Relaxed point defects in Tl2In2SiS6 (I4/mcm)

Each is one defect in a periodic cell, named by the atoms that it adds and removes. Nearby atoms may have rearranged, and its site needn't be the most stable one. Unless it was free, the lattice is the bulk crystal's, which may come from another functional.

Tl in place of one S atom (In12S35Si6Tl13, charge +2, atomic moments summing to 0.5 μB), relaxed in r2SCAN+rVV10:
66
Lattice="3.89 -3.89 9.4008 3.89 -3.89 -9.4008 15.5601 7.78 0" pbc="T T T"
In 11.662 0.011 -7.761
Tl 19.407 3.809 -7.55
S 9.025 -2.75 -6.107
S 5.078 -1.316 -6.119
S 12.91 -1.175 -5.975
S 14.353 2.634 -5.99
S 10.464 1.176 -5.923
Si 7.78 -3.931 -4.788
Si 15.59 3.856 -4.723
Si 11.725 0.011 -4.63
S 6.601 -2.701 -3.481
S 20.538 1.018 -3.467
S 2.736 -1.214 -3.424
S 16.815 2.652 -3.435
S 10.553 -1.252 -3.323
S 12.912 1.194 -3.295
Tl 7.869 -0.042 -2.315
Tl 19.435 3.879 -1.966
In 7.786 -3.933 -1.684
In 3.971 0.079 -1.705
Tl 15.555 0.101 -1.718
Tl 11.845 3.822 -1.731
In 19.453 -0.03 -1.563
In 15.616 3.867 -1.645
In 11.733 -0.001 -1.465
Tl 11.736 -3.824 -1.333
S 6.443 -5.287 -0.111
S 9.134 -2.578 -0.087
S 5.286 -1.342 -0.145
S 14.24 2.507 -0.085
S 10.416 -6.424 -0.049
S 18.124 1.297 0
S 6.482 2.547 -0.039
S 16.938 5.202 -0.021
S 13.013 6.401 -0.027
S 16.936 -2.554 0.084
S 12.976 -1.4 0.135
S 10.328 1.285 0.088
Tl 7.76 -0.035 1.269
In 7.784 -3.969 1.488
In 3.897 -0.119 1.496
In 15.555 3.836 1.516
In 19.434 -0.081 1.602
In 11.392 -0.286 1.824
Tl 15.574 -0.09 1.9
Tl 19.453 3.785 1.931
Tl 11.63 3.871 1.875
Tl 11.675 -3.982 2.248
S 12.986 1.276 3.125
S 6.598 -2.757 3.298
S 2.674 -1.243 3.32
S 20.682 1.163 3.345
S 16.721 2.565 3.309
S 14.292 4.988 3.323
Si 7.807 -3.968 4.598
Si 15.488 3.753 4.561
Tl 7.85 -0.006 4.679
Si 12.709 0.986 5.166
S 9.101 -2.729 5.809
S 5.112 -1.239 5.913
S 14.265 2.52 5.94
S 13.213 -0.9 5.986
S 18.288 1.193 5.978
S 10.834 1.472 6.014
Tl 19.48 3.82 7.397
In 11.774 -0.007 7.836

Tl in place of one S atom (In12S35Si6Tl13, charge -2, atomic moments summing to 0.6 μB), relaxed in r2SCAN+rVV10:
66
Lattice="3.89 -3.89 9.4008 3.89 -3.89 -9.4008 15.5601 7.78 0" pbc="T T T"
In 11.692 -0.03 -7.799
Tl 19.279 3.727 -7.559
S 14.32 2.571 -6.096
S 12.928 -1.179 -5.971
S 10.564 1.217 -5.983
S 9.29 -2.785 -5.93
S 4.873 -1.774 -5.806
Tl 7.669 -0.132 -5.567
Si 7.91 -3.987 -4.828
Si 15.548 3.808 -4.847
Si 11.766 0.041 -4.627
S 20.689 1.276 -3.563
S 6.738 -2.777 -3.47
S 2.41 -1.288 -3.498
S 16.795 2.651 -3.527
S 10.571 -1.142 -3.302
S 12.964 1.233 -3.307
Tl 3.859 -3.571 -2.143
Tl 7.697 0.012 -2.093
Tl 11.696 3.916 -1.959
Tl 15.602 -0.04 -1.823
In 7.944 -3.953 -1.687
In 19.492 0.118 -1.734
In 15.58 3.851 -1.733
In 3.207 0.441 -1.602
In 11.753 0.068 -1.423
Tl 11.855 -3.771 -1.273
S 9.143 -2.444 -0.168
S 16.916 5.214 -0.157
S 5.131 -1.064 -0.087
S 18.137 1.396 -0.124
S 6.555 2.516 -0.054
S 14.256 2.521 -0.115
S 6.746 -5.336 -0.042
S 16.967 -2.571 0.026
S 13.071 -1.394 0.039
S 10.298 1.284 0.089
S 10.908 -5.045 1.1
Tl 7.722 -0.179 1.325
In 8.449 -4.277 1.51
In 19.296 -0.102 1.457
In 3.982 0.447 1.462
In 15.654 3.834 1.464
Tl 4.269 -3.65 1.571
Tl 11.693 3.58 1.784
In 11.144 -0.709 1.877
Tl 15.352 -0.021 1.887
S 6.89 -2.932 3.108
S 2.81 -1.077 3.118
S 12.903 1.14 3.206
S 20.592 1.113 3.198
S 16.878 2.708 3.273
S 14.371 5.01 3.25
Si 11.762 0.061 4.618
Si 15.629 3.873 4.571
Si 7.686 -4.187 4.66
Tl 8.067 -0.263 4.737
S 8.947 -2.965 5.876
S 5.129 -1.397 5.872
S 12.967 -1.213 5.931
S 18.227 1.121 5.876
S 14.434 2.691 5.908
S 10.657 1.295 6.036
Tl 19.376 3.853 7.412
In 11.82 -0.038 7.78
S 16.846 2.553 9.249

Tl in place of one In atom (In11S36Si6Tl13, charge -2), loosely relaxed in r2SCAN+rVV10:
66
Lattice="3.89 -3.89 9.4008 3.89 -3.89 -9.4008 15.5601 7.78 0" pbc="T T T"
In 11.651 -0.011 -7.794
Tl 3.799 -3.791 -7.584
S 8.956 -2.68 -6.013
S 12.903 -1.176 -6.011
S 10.489 1.232 -6.001
S 18.22 1.182 -5.996
S 5.132 -1.242 -5.893
S 14.282 2.612 -5.936
Si 7.759 -3.87 -4.667
Si 11.661 -0.01 -4.678
Si 15.52 3.847 -4.682
S 10.37 -1.301 -3.579
S 20.752 1.299 -3.576
S 2.687 -1.225 -3.367
S 16.747 2.665 -3.384
S 14.34 5.068 -3.373
S 8.949 -5.06 -3.322
S 6.571 -2.681 -3.305
S 12.734 1.054 -3.186
Tl 11.612 -3.938 -2.033
Tl 3.933 -3.845 -1.996
Tl 7.736 -0.041 -1.99
Tl 15.571 0.004 -1.91
Tl 11.67 3.876 -1.907
In 3.891 0.009 -1.606
In 15.59 3.908 -1.574
In 11.303 -0.367 -1.494
In 19.821 0.364 -1.491
In 7.77 -3.876 -1.43
S 6.086 -5.605 -0.412
S 9.497 -2.192 -0.412
S 10.328 -6.437 -0.013
S 16.892 -2.566 0.012
S 5.226 -1.335 -0.016
S 13.074 -1.307 0.047
S 6.421 2.532 0.017
S 14.24 2.562 0.016
S 16.923 5.248 0.025
S 18.06 1.304 0.07
S 10.36 1.393 0.062
S 12.979 6.373 0.051
Tl 7.764 -3.872 1.472
In 19.349 -0.122 1.612
In 3.885 0.001 1.598
In 11.791 0.11 1.604
In 15.573 3.908 1.615
Tl 3.994 -3.984 1.844
Tl 11.571 -3.797 1.811
Tl 7.863 -0.105 1.857
Tl 15.567 -0.005 1.899
Tl 11.677 3.887 1.906
S 2.677 -1.178 3.389
S 10.529 -1.135 3.37
S 20.593 1.142 3.376
S 16.739 2.656 3.397
S 6.535 -2.647 3.546
S 12.949 1.283 3.457
Si 7.787 -3.896 4.695
Si 11.714 0.047 4.713
Si 15.571 3.898 4.727
S 9.01 -2.682 6.029
S 12.897 -1.181 6.011
S 10.495 1.226 6.024
S 14.506 2.825 6.218
Tl 3.939 -3.831 7.372
In 11.655 -0.025 7.822

Tl in place of one In atom (In11S36Si6Tl13, charge -1, atomic moments summing to 0.7 μB), relaxed in r2SCAN+rVV10:
66
Lattice="3.89 -3.89 9.4008 3.89 -3.89 -9.4008 15.5601 7.78 0" pbc="T T T"
In 11.639 -0.018 -7.807
Tl 3.893 -3.756 -7.495
S 8.981 -2.678 -6.031
S 12.878 -1.202 -6.019
S 10.467 1.21 -6.004
S 18.242 1.211 -6.002
S 14.327 2.662 -6.005
S 5.115 -1.228 -5.914
Si 7.773 -3.886 -4.711
Si 11.68 0.006 -4.7
Si 15.534 3.866 -4.689
S 6.568 -2.684 -3.407
S 2.685 -1.234 -3.358
S 10.452 -1.227 -3.439
S 20.674 1.219 -3.435
S 16.744 2.663 -3.393
S 14.334 5.07 -3.38
S 12.862 1.18 -3.347
Tl 11.617 -3.9 -1.963
Tl 3.946 -3.898 -1.927
Tl 7.785 -0.061 -1.934
Tl 15.562 0.004 -1.864
Tl 11.672 3.887 -1.865
In 7.782 -3.894 -1.594
In 11.593 -0.072 -1.586
In 3.885 -0.003 -1.593
In 19.517 0.076 -1.582
In 15.593 3.911 -1.586
S 6.304 -5.402 -0.309
S 9.294 -2.413 -0.316
S 10.327 -6.436 0.003
S 16.889 -2.566 0.009
S 5.239 -1.35 -0.009
S 13.024 -1.328 0.003
S 10.342 1.348 0.02
S 18.102 1.331 0.023
S 6.42 2.523 0.008
S 14.241 2.572 0.013
S 16.928 5.259 0.005
S 13 6.426 0.001
Tl 7.727 -3.828 1.522
In 3.897 -0.006 1.581
In 11.698 0.015 1.601
In 19.44 -0.024 1.6
In 15.584 3.934 1.597
Tl 4.002 -3.885 1.941
Tl 11.549 -3.892 1.903
Tl 7.778 -0.107 1.942
Tl 15.563 0.004 1.946
Tl 11.679 3.893 1.948
S 2.675 -1.202 3.368
S 10.484 -1.182 3.402
S 12.902 1.235 3.396
S 20.632 1.19 3.403
S 16.763 2.69 3.383
S 6.517 -2.633 3.57
Si 7.78 -3.897 4.729
Si 11.697 0.027 4.71
Si 15.552 3.884 4.702
S 9.007 -2.694 6.043
S 5.089 -1.202 5.985
S 12.899 -1.184 6.007
S 10.495 1.225 6.021
S 14.378 2.702 6.053
Tl 3.893 -3.834 7.445
In 11.655 -0.03 7.817

Tl in place of one In atom (In11S36Si6Tl13, charge -3, atomic moments summing to 0.7 μB), loosely relaxed in r2SCAN+rVV10:
66
Lattice="3.89 -3.89 9.4008 3.89 -3.89 -9.4008 15.5601 7.78 0" pbc="T T T"
In 11.597 -0.025 -7.762
Tl 3.75 -3.68 -7.679
S 8.939 -2.646 -6.053
S 12.887 -1.175 -5.988
S 10.473 1.227 -5.96
S 18.223 1.206 -5.959
S 14.278 2.615 -5.893
Si 7.783 -3.894 -4.724
Si 15.523 3.854 -4.658
Si 11.655 -0.011 -4.65
S 10.387 -1.31 -3.541
S 20.76 1.285 -3.541
S 2.732 -1.266 -3.429
S 16.766 2.684 -3.362
S 6.654 -2.765 -3.283
S 14.35 5.078 -3.344
S 12.738 1.056 -3.166
Tl 11.594 -3.956 -2.086
Tl 4.066 -3.874 -2.004
Tl 7.765 -0.18 -1.996
Tl 15.576 0.005 -1.865
Tl 11.671 3.877 -1.863
In 3.908 -0.024 -1.654
In 15.624 3.926 -1.552
In 7.996 -4.101 -1.437
In 11.334 -0.351 -1.441
In 19.801 0.336 -1.439
S 5.939 -5.771 -0.298
S 9.663 -2.051 -0.298
S 10.319 -6.428 -0.101
S 16.857 -2.594 0.043
S 5.216 -1.328 -0.012
S 6.395 2.507 0.036
S 14.266 2.601 0.042
S 16.943 5.282 0.034
S 13.174 -1.225 0.089
S 17.958 1.234 0.095
S 10.436 1.489 0.095
S 12.9 6.272 0.089
Tl 7.522 -3.633 1.338
In 19.333 -0.125 1.627
In 3.848 0.044 1.563
In 11.794 0.119 1.631
In 15.584 3.972 1.638
Tl 11.467 -3.745 1.713
Tl 7.887 -0.093 1.78
Tl 19.537 3.775 1.76
Tl 15.56 0.008 1.949
Tl 11.667 3.893 1.96
S 8.952 -5.06 3.307
S 2.645 -1.156 3.347
S 10.525 -1.121 3.384
S 20.571 1.148 3.38
S 16.733 2.679 3.41
S 12.95 1.282 3.508
S 6.495 -2.602 3.58
Si 7.783 -3.892 4.62
Si 11.712 0.036 4.744
Si 15.571 3.908 4.749
S 5.139 -1.249 5.885
S 9.046 -2.737 5.976
S 12.883 -1.208 6.037
S 10.491 1.208 6.061
S 14.504 2.826 6.234
Tl 3.956 -3.811 7.319
In 11.644 -0.067 7.852

In in place of one S atom (In13S35Si6Tl12, charge +1), loosely relaxed in r2SCAN+rVV10:
66
Lattice="3.89 -3.89 9.4008 3.89 -3.89 -9.4008 15.5601 7.78 0" pbc="T T T"
In 11.68 0.048 -7.834
Tl 3.887 -3.754 -7.556
S 8.893 -2.757 -6.011
S 5.002 -1.268 -5.951
S 12.955 -1.109 -6.04
S 18.245 1.218 -6.005
S 10.523 1.303 -6.024
S 14.338 2.681 -6.007
Si 7.65 -4.007 -4.753
Si 11.711 0.06 -4.749
Si 15.555 3.892 -4.692
S 6.477 -2.776 -3.474
S 10.466 -1.201 -3.546
S 20.662 1.204 -3.406
S 16.773 2.687 -3.397
S 2.61 -1.317 -3.295
S 12.873 1.224 -3.331
Tl 7.639 0.043 -2.418
Tl 11.691 -4.035 -2.323
Tl 15.674 0.087 -1.955
Tl 11.754 4.007 -1.915
Tl 4.022 -3.916 -1.838
In 8.041 -3.636 -1.717
In 11.602 -0.027 -1.685
In 3.844 -0.061 -1.554
In 19.465 0.018 -1.601
In 15.601 3.918 -1.589
S 10.351 -6.401 0.004
S 6.74 -4.931 -0.008
S 16.936 -2.492 0.004
In 9.603 -1.992 0.002
S 12.353 -1.739 0.002
S 5.306 -1.33 -0.014
S 9.881 0.735 0.005
S 18.123 1.34 0.006
S 6.445 2.583 0.002
S 14.226 2.559 -0.001
S 16.926 5.255 -0.001
S 13.025 6.459 -0.009
In 3.863 -0.064 1.546
In 19.466 0.003 1.598
In 15.583 3.934 1.587
In 7.991 -3.598 1.709
In 11.6 -0.028 1.692
Tl 4 -3.916 1.858
Tl 15.66 0.089 1.933
Tl 11.747 4.012 1.949
Tl 11.703 -4.039 2.319
Tl 7.656 0.023 2.442
S 2.597 -1.291 3.287
S 12.864 1.232 3.337
S 20.65 1.207 3.401
S 16.77 2.693 3.378
S 6.446 -2.782 3.494
S 10.479 -1.213 3.554
Si 7.649 -4.017 4.746
Si 15.561 3.89 4.69
Si 11.716 0.056 4.758
S 5.011 -1.287 5.916
S 8.885 -2.762 6.004
S 12.975 -1.108 6.037
S 18.248 1.212 6.02
S 10.523 1.284 6.042
S 14.355 2.673 6.007
Tl 3.888 -3.758 7.53
In 11.698 0.031 7.841

In in place of one S atom (In13S35Si6Tl12, charge +3), loosely relaxed in r2SCAN+rVV10:
66
Lattice="3.89 -3.89 9.4008 3.89 -3.89 -9.4008 15.5601 7.78 0" pbc="T T T"
In 11.624 -0.064 -7.79
Tl 19.364 3.82 -7.419
S 8.958 -2.75 -6.105
S 12.815 -1.283 -5.988
S 10.427 1.114 -5.959
S 14.296 2.636 -5.94
Si 7.751 -3.942 -4.778
Si 15.539 3.866 -4.681
Si 11.653 -0.068 -4.64
S 6.528 -2.726 -3.49
S 20.508 1.039 -3.463
S 2.831 -1.05 -3.446
S 16.781 2.677 -3.394
S 10.463 -1.279 -3.314
S 12.844 1.136 -3.304
Tl 7.855 -0.202 -1.998
Tl 3.861 -3.816 -1.935
Tl 11.499 -3.811 -1.757
Tl 11.872 3.823 -1.758
In 7.682 -4.001 -1.708
Tl 15.502 0.196 -1.719
In 3.986 0.154 -1.648
In 15.621 3.942 -1.612
In 11.636 -0.029 -1.471
In 19.529 0.102 -1.472
S 9.047 -2.592 -0.157
S 10.365 -6.397 -0.05
S 6.345 -5.319 -0.098
S 5.258 -1.295 -0.121
S 6.422 2.537 -0.108
S 14.198 2.535 -0.109
S 16.878 -2.579 0.038
S 18.055 1.302 0.043
S 12.96 6.39 0.018
S 10.251 1.258 0.146
S 16.904 5.236 0.055
S 12.874 -1.405 0.188
In 7.705 -3.948 1.449
In 3.811 -0.112 1.531
In 15.492 3.837 1.543
In 19.378 -0.078 1.651
Tl 7.622 -0.007 1.681
In 11.472 -0.138 1.802
Tl 11.697 -4.063 1.917
Tl 15.562 -0.165 1.903
Tl 11.526 3.918 1.884
Tl 19.389 3.804 2.011
S 13.065 1.407 3.092
S 8.995 -5.082 3.247
S 6.615 -2.635 3.261
S 2.625 -1.272 3.342
S 16.661 2.556 3.332
S 20.63 1.173 3.389
S 14.226 4.981 3.362
In 10.571 -0.958 4.423
Si 7.839 -3.828 4.517
Si 15.453 3.764 4.581
Si 12.798 1.131 5.134
S 9.133 -2.563 5.78
S 13.029 -0.918 5.814
S 5.07 -1.263 5.918
S 10.766 1.407 5.853
S 18.252 1.227 6.013
S 14.246 2.528 6.016
Tl 3.946 -3.911 7.456
In 11.704 0.005 7.82

In in place of one S atom (In13S35Si6Tl12, charge -1), loosely relaxed in r2SCAN+rVV10:
66
Lattice="3.89 -3.89 9.4008 3.89 -3.89 -9.4008 15.5601 7.78 0" pbc="T T T"
In 11.708 0.04 -7.647
Tl 19.373 3.798 -7.581
S 9.023 -2.757 -6.17
S 5.09 -1.386 -6.204
S 18.284 1.212 -5.999
S 14.295 2.644 -5.953
S 12.929 -1.145 -5.853
S 10.446 1.185 -5.843
Si 7.829 -3.946 -4.845
Si 15.549 3.856 -4.706
Si 11.714 0.043 -4.532
S 6.651 -2.716 -3.537
S 2.717 -1.262 -3.476
S 20.74 1.2 -3.424
S 16.763 2.664 -3.393
S 10.538 -1.17 -3.218
S 12.918 1.263 -3.241
S 14.637 -2.279 -3.058
Tl 7.976 0.136 -2.056
Tl 3.937 -3.896 -2.024
Tl 11.918 -3.68 -1.982
In 7.859 -3.932 -1.763
In 3.958 0.039 -1.753
Tl 11.67 3.927 -1.844
In 19.52 0.048 -1.6
Tl 15.652 0.096 -1.609
In 15.573 3.889 -1.599
In 11.767 0.119 -1.35
S 6.462 -5.29 -0.197
S 5.176 -1.419 -0.169
S 9.175 -2.638 -0.134
S 18.186 1.367 0.017
S 14.197 2.586 0.003
S 16.935 5.208 -0.007
S 13.027 6.421 -0.024
S 12.988 -1.41 0.105
S 10.255 1.375 0.079
S 6.482 2.679 0.073
S 17.028 -2.475 0.264
In 7.81 -3.998 1.416
Tl 7.671 -0.041 1.356
In 3.865 -0.071 1.453
In 19.345 -0.161 1.585
In 15.567 3.882 1.592
Tl 11.709 -3.919 1.866
In 11.078 -0.598 1.872
Tl 19.46 3.771 1.886
Tl 11.705 3.626 2.019
Tl 15.228 0.001 2.076
S 6.597 -2.846 3.242
S 2.688 -1.257 3.268
S 12.665 1.044 3.323
S 20.637 1.116 3.332
S 16.772 2.661 3.375
In 8.952 -0.436 4.233
Si 7.801 -4.075 4.516
Si 15.6 3.885 4.698
Si 11.522 0.118 4.893
S 9.154 -2.904 5.736
S 5.158 -1.265 5.847
S 18.269 1.21 6.006
S 14.383 2.722 6.019
S 12.901 -1.081 6.138
Tl 3.954 -3.888 7.399
In 11.845 0.153 7.989
S 6.531 -2.52 9.252

In in place of one S atom (In13S35Si6Tl12, charge -3), loosely relaxed in r2SCAN+rVV10:
66
Lattice="3.89 -3.89 9.4008 3.89 -3.89 -9.4008 15.5601 7.78 0" pbc="T T T"
S 6.449 -2.604 -9.287
In 11.734 -0.088 -7.855
Tl 3.874 -3.515 -7.584
S 10.495 1.078 -6.066
S 14.306 2.625 -6.09
S 12.96 -1.243 -6.015
S 8.94 -2.643 -5.925
Si 15.561 3.809 -4.808
Si 11.777 -0.02 -4.71
Si 7.729 -3.886 -4.581
S 12.977 1.24 -3.463
S 20.639 1.162 -3.468
S 16.768 2.599 -3.517
S 9.059 -4.914 -3.281
S 6.502 -2.729 -3.325
S 2.654 -1.638 -3.347
S 10.619 -1.188 -3.339
Tl 7.685 0.135 -3.104
Tl 15.48 -0.215 -1.953
Tl 11.94 4.02 -2.019
Tl 4.194 -4.069 -1.791
In 19.369 -0.059 -1.724
In 15.72 3.931 -1.726
Tl 12.036 -3.757 -1.595
In 3.575 -0.299 -1.494
In 11.699 0.25 -1.539
In 8.276 -3.292 -1.374
S 10.352 1.918 -0.382
S 13.077 -1.246 -0.163
S 18.027 1.228 -0.104
S 6.568 2.502 -0.1
S 14.323 2.604 -0.131
S 16.961 5.301 -0.1
S 6.629 -5.025 -0.025
S 16.948 -2.519 0.029
S 5.142 -1.425 0.05
In 8.208 -0.628 0.121
In 10.829 -0.64 1.482
In 19.357 -0.12 1.481
In 15.618 3.978 1.481
Tl 4.05 -4.051 1.718
In 7.82 -3.18 1.676
In 3.933 -0.058 1.686
Tl 15.187 -0.006 1.842
Tl 11.689 3.718 1.785
Tl 11.688 -4.044 2.027
S 12.445 0.918 2.988
S 20.616 1.116 3.238
S 16.758 2.687 3.266
S 14.394 5.139 3.28
S 8.886 -4.981 3.358
S 2.714 -1.235 3.471
S 6.116 -3.02 3.685
S 10.694 -1.879 3.887
Tl 7.731 -0.35 4.266
Si 11.819 -0.24 4.636
Si 15.554 3.886 4.564
Si 7.544 -4.128 4.774
S 13.43 -1.059 5.775
S 14.321 2.659 5.817
S 18.369 1.232 5.89
S 10.707 0.871 6.097
S 8.58 -2.833 6.166
Tl 3.81 -3.431 7.601
In 12.246 -0.388 7.831
S 16.916 2.589 9.268

In in place of one S atom (In13S35Si6Tl12, charge +2, atomic moments summing to 0.6 μB), loosely relaxed in r2SCAN+rVV10:
66
Lattice="3.89 -3.89 9.4008 3.89 -3.89 -9.4008 15.5601 7.78 0" pbc="T T T"
In 11.624 -0.044 -7.78
Tl 19.384 3.817 -7.469
S 9.015 -2.777 -6.103
S 5.084 -1.263 -6.108
S 12.877 -1.234 -5.969
S 14.319 2.637 -5.967
S 10.471 1.117 -5.921
Si 7.797 -3.952 -4.772
Si 15.561 3.855 -4.704
Si 11.697 -0.048 -4.596
S 6.575 -2.731 -3.48
S 20.525 1.023 -3.459
S 2.762 -1.119 -3.434
S 16.788 2.655 -3.413
S 10.534 -1.294 -3.293
S 12.897 1.142 -3.273
Tl 7.877 -0.157 -2.24
Tl 3.854 -3.855 -1.953
Tl 11.856 3.821 -1.773
In 7.735 -3.984 -1.681
In 3.972 0.145 -1.68
Tl 15.53 0.13 -1.687
Tl 11.626 -3.797 -1.611
In 15.607 3.897 -1.625
In 19.468 0.003 -1.533
In 11.667 -0.002 -1.426
S 6.394 -5.286 -0.063
S 9.09 -2.585 -0.119
S 5.207 -1.349 -0.133
S 14.22 2.512 -0.087
S 6.428 2.55 -0.082
S 10.385 -6.391 -0.036
S 18.092 1.299 0.011
S 16.926 5.206 0.015
S 12.99 6.403 0
S 16.894 -2.583 0.068
S 10.266 1.33 0.094
S 12.824 -1.397 0.248
Tl 7.599 -0.027 1.3
In 7.762 -3.943 1.499
In 3.833 -0.103 1.528
In 15.538 3.82 1.531
In 19.396 -0.074 1.624
Tl 11.603 3.884 1.839
In 11.272 -0.214 1.893
Tl 15.511 -0.139 1.906
Tl 19.448 3.82 1.995
Tl 11.681 -4.029 2.1
S 13.003 1.324 3.105
S 6.681 -2.625 3.307
S 16.695 2.55 3.327
S 14.275 4.986 3.333
S 2.655 -1.268 3.352
S 20.656 1.163 3.367
In 9.285 -0.217 4.198
Si 7.84 -3.882 4.592
Si 15.474 3.757 4.571
Si 12.767 1.01 5.141
S 9.152 -2.666 5.835
S 5.107 -1.258 5.941
S 13.218 -0.909 5.92
S 18.277 1.213 5.996
S 10.843 1.445 5.988
S 14.237 2.542 5.964
Tl 3.937 -3.92 7.443
In 11.806 -0.092 7.816

In in place of one S atom (In13S35Si6Tl12, charge -2, atomic moments summing to 0.6 μB), relaxed in r2SCAN+rVV10:
66
Lattice="3.89 -3.89 9.4008 3.89 -3.89 -9.4008 15.5601 7.78 0" pbc="T T T"
S 6.505 -2.657 -9.276
In 11.73 -0.118 -7.827
Tl 3.92 -3.684 -7.531
S 13.006 -1.219 -6.003
S 10.5 1.05 -6.026
S 14.317 2.689 -6.036
S 8.963 -2.708 -5.866
S 5.154 -1.283 -5.895
Si 15.618 3.846 -4.785
Si 11.793 -0.048 -4.692
Si 7.771 -4.008 -4.573
Tl 7.774 -0.022 -3.709
S 20.656 1.119 -3.455
S 16.823 2.634 -3.479
S 12.984 1.206 -3.419
S 9.073 -5.09 -3.288
S 6.523 -2.878 -3.285
S 2.674 -1.42 -3.339
S 10.667 -1.249 -3.324
Tl 11.935 4.017 -2.181
Tl 15.578 -0.083 -1.997
Tl 4.152 -4.088 -1.772
In 19.394 -0.066 -1.687
In 15.755 3.961 -1.687
Tl 11.896 -3.802 -1.527
In 3.789 -0.218 -1.49
In 11.643 0.266 -1.54
In 8.179 -3.508 -1.376
In 8.022 -0.189 -0.478
S 10.357 2.001 -0.418
S 18.053 1.259 -0.087
S 14.299 2.638 -0.148
S 12.981 6.423 -0.091
S 16.805 -2.485 0.023
S 6.632 2.34 -0.049
S 17.027 5.263 -0.031
S 6.617 -5.154 0.059
S 5.329 -1.38 0.097
S 12.371 -1.28 0.183
In 19.372 -0.071 1.519
In 15.644 3.916 1.511
In 8.259 -3.545 1.562
In 10.247 -0.257 1.568
In 3.985 -0.078 1.713
Tl 11.697 3.859 1.749
Tl 4.182 -4.024 1.811
Tl 14.85 -0.015 1.774
Tl 11.676 -3.974 2.049
S 12.279 1.074 3.025
S 20.705 1.121 3.261
S 16.693 2.593 3.313
S 14.402 5.118 3.29
S 6.566 -2.872 3.442
S 2.776 -1.34 3.452
S 10.557 -1.735 3.719
Tl 7.79 -0.207 4.411
Si 11.688 -0.159 4.619
Si 15.536 3.859 4.59
Si 7.739 -4.058 4.764
S 13.26 -1.085 5.746
S 18.455 1.291 5.919
S 14.253 2.694 5.874
S 10.594 0.903 6.147
S 8.812 -2.793 6.173
Tl 3.855 -3.611 7.637
In 12.154 -0.346 7.813

In in place of one Si atom (In13S36Si5Tl12, charge -3), loosely relaxed in r2SCAN+rVV10:
66
Lattice="3.89 -3.89 9.4008 3.89 -3.89 -9.4008 15.5601 7.78 0" pbc="T T T"
In 11.696 -0.008 -7.986
Tl 3.94 -3.859 -7.572
S 12.888 -1.184 -6.055
S 10.519 1.182 -6.052
S 18.246 1.208 -6.018
S 9.089 -2.569 -5.877
S 14.227 2.57 -5.846
Si 7.786 -3.873 -4.818
Si 11.705 0.007 -4.69
Si 15.515 3.856 -4.744
S 6.518 -2.713 -3.511
S 20.738 1.283 -3.526
S 10.501 -1.187 -3.368
S 16.743 2.673 -3.418
S 2.464 -1.429 -3.292
S 12.884 1.198 -3.337
Tl 19.421 3.91 -1.974
Tl 7.582 0.044 -1.751
Tl 11.683 -4.085 -1.742
In 7.78 -3.878 -1.736
Tl 15.714 -0.01 -1.707
Tl 11.631 4.051 -1.713
In 3.715 -0.165 -1.607
In 19.617 0.179 -1.62
In 15.552 3.892 -1.626
In 11.662 0.002 -1.546
S 6.43 -5.234 -0.171
S 9.139 -2.519 -0.172
S 10.197 -6.507 -0.071
S 5.166 -1.474 -0.09
S 18.168 1.446 -0.084
S 14.204 2.541 -0.023
S 16.876 5.213 -0.014
S 13.014 -1.304 0.084
S 10.369 1.342 0.105
S 17.344 -2.109 0.36
S 6.024 2.132 0.359
In 7.788 -3.87 1.417
In 4.269 0.37 1.418
In 19.089 -0.369 1.451
In 15.54 3.881 1.575
In 11.68 -0.006 1.709
Tl 3.929 -3.833 1.827
Tl 11.707 -3.855 2.001
Tl 7.822 0.012 1.994
Tl 11.62 3.86 2.049
Tl 15.533 -0.074 2.057
S 9.087 -5.206 3.014
S 6.466 -2.587 3.044
S 2.831 -1.055 3.099
S 20.48 1.038 3.175
S 16.758 2.689 3.369
S 10.463 -1.2 3.517
S 12.873 1.21 3.511
In 7.751 -3.943 4.621
Si 15.585 3.915 4.677
Si 11.664 0.012 4.85
S 5.068 -1.239 5.887
S 18.235 1.204 5.988
S 12.874 -1.189 6.12
S 10.459 1.224 6.123
S 14.431 2.765 6.068
S 9.005 -2.663 6.284
Tl 3.913 -3.893 7.435
In 11.632 -0.014 8.034
S 17.007 2.612 9.296

In in place of one Si atom (In13S36Si5Tl12, charge -1), loosely relaxed in r2SCAN+rVV10:
66
Lattice="3.89 -3.89 9.4008 3.89 -3.89 -9.4008 15.5601 7.78 0" pbc="T T T"
In 11.666 0.003 -7.792
Tl 3.922 -3.85 -7.507
S 8.992 -2.672 -6.022
S 12.898 -1.18 -6
S 10.487 1.229 -5.989
S 18.218 1.183 -5.985
S 14.354 2.691 -6.009
Si 7.774 -3.89 -4.735
Si 11.696 0.023 -4.689
Si 15.555 3.893 -4.69
S 6.561 -2.679 -3.44
S 10.485 -1.19 -3.395
S 12.898 1.225 -3.367
S 20.636 1.185 -3.392
S 16.754 2.676 -3.389
S 2.554 -1.334 -3.124
Tl 3.872 -3.859 -1.905
Tl 11.678 -3.923 -1.909
Tl 7.742 0.015 -1.911
Tl 15.557 0.006 -1.908
Tl 11.67 3.89 -1.908
In 7.78 -3.895 -1.657
In 11.663 0.008 -1.586
In 19.436 0.005 -1.584
In 15.579 3.901 -1.582
In 3.878 0.004 -1.545
S 6.416 -5.249 -0.097
S 9.133 -2.531 -0.099
S 16.903 -2.549 0.004
S 5.237 -1.354 0.026
S 13.025 -1.318 -0.004
S 18.09 1.318 0.023
S 10.352 1.356 0.02
S 6.442 2.551 0.025
S 14.222 2.553 0.004
S 16.899 5.232 0.031
S 12.985 6.424 -0.002
S 10.319 -6.436 0.054
In 7.77 -3.883 1.489
In 3.897 -0.013 1.604
In 11.663 -0.021 1.604
In 19.472 0.01 1.605
In 15.556 3.895 1.614
Tl 3.934 -3.861 1.893
Tl 11.625 -3.929 1.892
Tl 7.745 -0.047 1.891
Tl 15.562 -0.001 1.926
Tl 11.674 3.891 1.924
S 9.09 -5.206 3.085
S 6.46 -2.577 3.107
S 2.665 -1.218 3.379
S 10.452 -1.211 3.414
S 12.871 1.207 3.391
S 20.66 1.22 3.417
S 16.739 2.663 3.406
In 7.78 -3.901 4.692
Si 11.669 0.003 4.708
Si 15.533 3.864 4.715
S 5.099 -1.216 5.949
S 12.886 -1.195 6.011
S 10.477 1.214 6.025
S 18.234 1.195 6.026
S 14.332 2.66 6.035
S 9.105 -2.564 6.275
Tl 3.913 -3.898 7.497
In 11.664 -0.015 7.819
